Relaxed surfaces of Li8HfO6 (R-3)

Miller indices refer to the conventional cell with roughly a = 5.4 Å, c = 15.3 Å. A slab's termination, or an adsorbate's site, needn't be the most stable one. Unless it was free, the lattice is the bulk crystal's, which may come from another functional.

A (2-1-13) slab (5 Hf, 40 Li and 30 O atoms), relaxed in r2SCAN:
75
Lattice="6.0052 0 0 2.4666 9.099 0 0 0 26.3668" pbc="T T F"
Li 0.986 1.236 7.526
Li 2.925 7.398 7.631
Li 2.03 4.272 7.723
O 2.4 2.394 8.103
O 3.259 5.63 8.113
Li 4.502 4.106 8.246
O 4.22 8.695 8.195
O 5.344 1.638 8.434
Hf 3.543 0.671 8.509
Li 5.092 6.667 8.492
O 7.088 8.002 8.558
O 6.262 4.782 8.705
Li 7.55 6.188 8.881
Li 6.633 2.889 9.001
Li 0.052 0.009 9.206
Li 3.449 5.507 9.939
Li 2.783 2.788 9.985
Li 4.422 8.405 10.188
O 3.233 0.818 10.443
O 4.924 6.682 10.613
O 4.177 3.841 10.676
Li 7.012 7.794 10.702
Hf 6.004 4.887 10.764
Li 5.078 1.965 10.884
O 1.066 3.089 10.942
O 1.807 5.941 10.945
O 2.753 8.946 11.098
Li 1.527 1.333 11.347
Li 3.195 7.065 11.531
Li 2.504 4.277 11.661
Li 3.492 0.589 12.305
Li 5.31 6.891 12.49
Li 4.453 3.579 12.602
O 5.732 5.002 12.869
O 4.911 1.785 12.959
Li 0.955 3.031 13.13
O 6.654 8.052 13.08
Hf 0 0 13.183
Li 7.517 6.068 13.237
O 1.818 1.047 13.287
O 3.561 7.314 13.408
O 2.74 4.097 13.498
Li 4.019 5.519 13.764
Li 3.162 2.208 13.877
Li 4.98 8.51 14.062
Li 5.968 4.822 14.705
Li 5.276 2.034 14.835
Li 6.945 7.766 15.02
O 5.719 0.153 15.269
O 6.665 3.158 15.422
O 7.406 6.01 15.425
Li 3.394 7.134 15.482
Hf 2.467 4.212 15.603
Li 1.46 1.305 15.665
O 4.294 5.258 15.691
O 3.548 2.417 15.754
O 5.239 8.281 15.923
Li 4.05 0.694 16.178
Li 5.023 3.592 16.428
Li 5.689 6.311 16.382
Li 8.419 9.09 17.161
Li 1.838 6.21 17.365
Li 0.922 2.911 17.485
O 2.21 4.317 17.662
O 1.384 1.097 17.808
Li 3.38 2.431 17.875
O 3.128 7.461 17.933
Hf 4.929 8.428 17.858
Li 3.97 4.993 18.121
O 4.252 0.404 18.172
O 5.213 3.469 18.254
O 6.072 6.705 18.264
Li 6.442 4.827 18.644
Li 5.547 1.701 18.736
Li 7.486 7.863 18.841

A (10-11) slab (3 Hf, 24 Li and 18 O atoms), relaxed in r2SCAN:
45
Lattice="5.4429 0 0 -2.7215 5.3531 0 0 0 28.5542" pbc="T T F"
Li 3.927 1.074 7.504
O 1.091 4.766 8.141
Li 2.667 3.817 8.638
O -0.887 2.333 8.685
Li 0.959 1.6 8.801
Li 4.671 0.478 9.483
O -1.739 5.181 9.475
Hf -0.03 4.029 9.653
O 1.672 2.774 10.099
Li 3.437 2.177 10.278
O 3.48 0.242 10.871
Li 1.68 0.901 10.878
Li 2.817 4.33 11.396
O -0.889 3.195 11.483
Li 0.911 2.755 11.943
Li 4.516 1.282 12.061
O 0.877 0.772 12.537
Li 0.018 5.038 12.717
Li 3.807 3.072 13.219
O 1.927 3.725 13.206
Li 1.978 1.818 13.794
O 3.749 1.18 13.868
Hf 0 0 14.277
O -1.027 4.173 14.686
Li 0.743 3.535 14.76
O 0.795 1.628 15.348
Li -1.086 2.281 15.335
Li 2.703 0.315 15.838
O 1.844 4.581 16.017
Li -1.795 4.072 16.493
Li 1.811 2.598 16.611
O 3.611 2.158 17.071
Li -0.096 1.023 17.158
Li 1.041 4.452 17.676
O -0.759 5.111 17.683
Li -0.716 3.176 18.276
O 1.049 2.579 18.455
Hf 2.752 1.324 18.901
O 4.461 0.172 19.079
Li -1.95 4.876 19.072
Li 1.762 3.753 19.753
Li 0.055 1.536 19.916
O 3.609 3.02 19.869
O 1.63 0.587 20.413
Li -1.205 4.279 21.051

A (01-12) slab (6 Hf, 48 Li and 36 O atoms), relaxed in r2SCAN:
90
Lattice="6.0052 0 0 0 10.8858 0 0 0 27.0504" pbc="T T F"
Li 0.692 8.18 6.579
O 1.385 9.792 6.908
Li 3.121 10.041 7.747
Hf 0.195 0.185 7.829
O 4.282 0.562 7.82
Li 5.931 5.582 7.951
O 0.269 7.304 8.046
O 1.101 1.833 8.294
Li 1.686 3.536 8.638
Li 1.486 8.642 8.687
Li 3.013 1.648 8.762
Li 5.241 2.995 9.105
Li 4.933 8.097 9.068
O 0.329 4.582 9.404
O 3.264 9.051 9.542
O 3.374 3.528 9.572
O 0.338 10.187 9.566
Li 0.721 6.491 9.783
Li 0.875 1.217 10.096
Li 4.4 10.772 10.294
Li 2.03 4.736 10.438
Li 4.507 5.32 10.357
Li 2.012 10.172 10.5
O 2.539 1.014 10.929
O 5.297 7.268 10.877
O 5.421 1.898 10.96
O 2.375 6.454 10.96
Li 0.131 3.7 11.077
Li 0.019 9.104 11.09
Hf 3.454 8.111 11.44
Hf 3.568 2.71 11.491
Li 0.966 7.214 12.015
O 1.764 3.618 12.099
O 4.653 4.426 12.128
O 1.688 9.041 12.085
O 4.589 9.847 12.115
Li 1.068 1.834 12.155
Li 5.103 0.724 12.547
Li 5.061 6.191 12.572
Li 2.519 5.446 12.742
Li 2.638 10.872 12.804
Li 0.367 4.385 13.162
Li 0.375 9.849 13.187
O 3.858 1.917 13.433
O 3.802 7.367 13.401
O 0.808 0.797 13.649
O 0.752 6.247 13.617
Li 4.244 3.779 13.889
Li 4.235 9.201 13.864
Li 1.972 8.178 14.246
Li 2.091 2.718 14.308
Li 5.555 1.973 14.478
Li 5.512 7.441 14.503
O 5.963 3.738 14.922
Li 3.542 6.33 14.895
O 0.021 9.203 14.936
Li 3.645 0.95 15.036
O 2.847 4.546 14.952
O 2.923 10.009 14.966
Hf 1.157 0.054 15.611
Hf 1.042 5.454 15.559
Li 4.479 4.464 15.973
Li 4.592 9.946 15.961
O 2.235 1.711 16.091
O 5.195 6.266 16.09
O 2.072 7.151 16.121
O 5.319 0.897 16.173
Li 2.58 3.428 16.612
Li 2.598 8.878 16.55
Li 0.104 2.844 16.693
Li 0.211 8.278 16.757
Li 3.735 6.948 16.954
Li 3.89 1.673 17.268
O 1.236 4.636 17.479
O 4.273 8.864 17.484
O 1.346 9.999 17.508
O 4.281 3.582 17.647
Li 5.375 5.17 17.945
Li 5.683 0.067 17.983
Li 1.597 6.517 18.289
Li 2.925 4.628 18.412
Li 3.125 10.408 18.364
O 3.509 6.332 18.757
O 4.341 0.861 19.004
Li 4.684 2.583 19.099
O 0.329 7.602 19.231
Hf 4.415 7.979 19.221
Li 1.489 9.009 19.303
O 3.225 9.258 20.143
Li 3.918 10.87 20.471
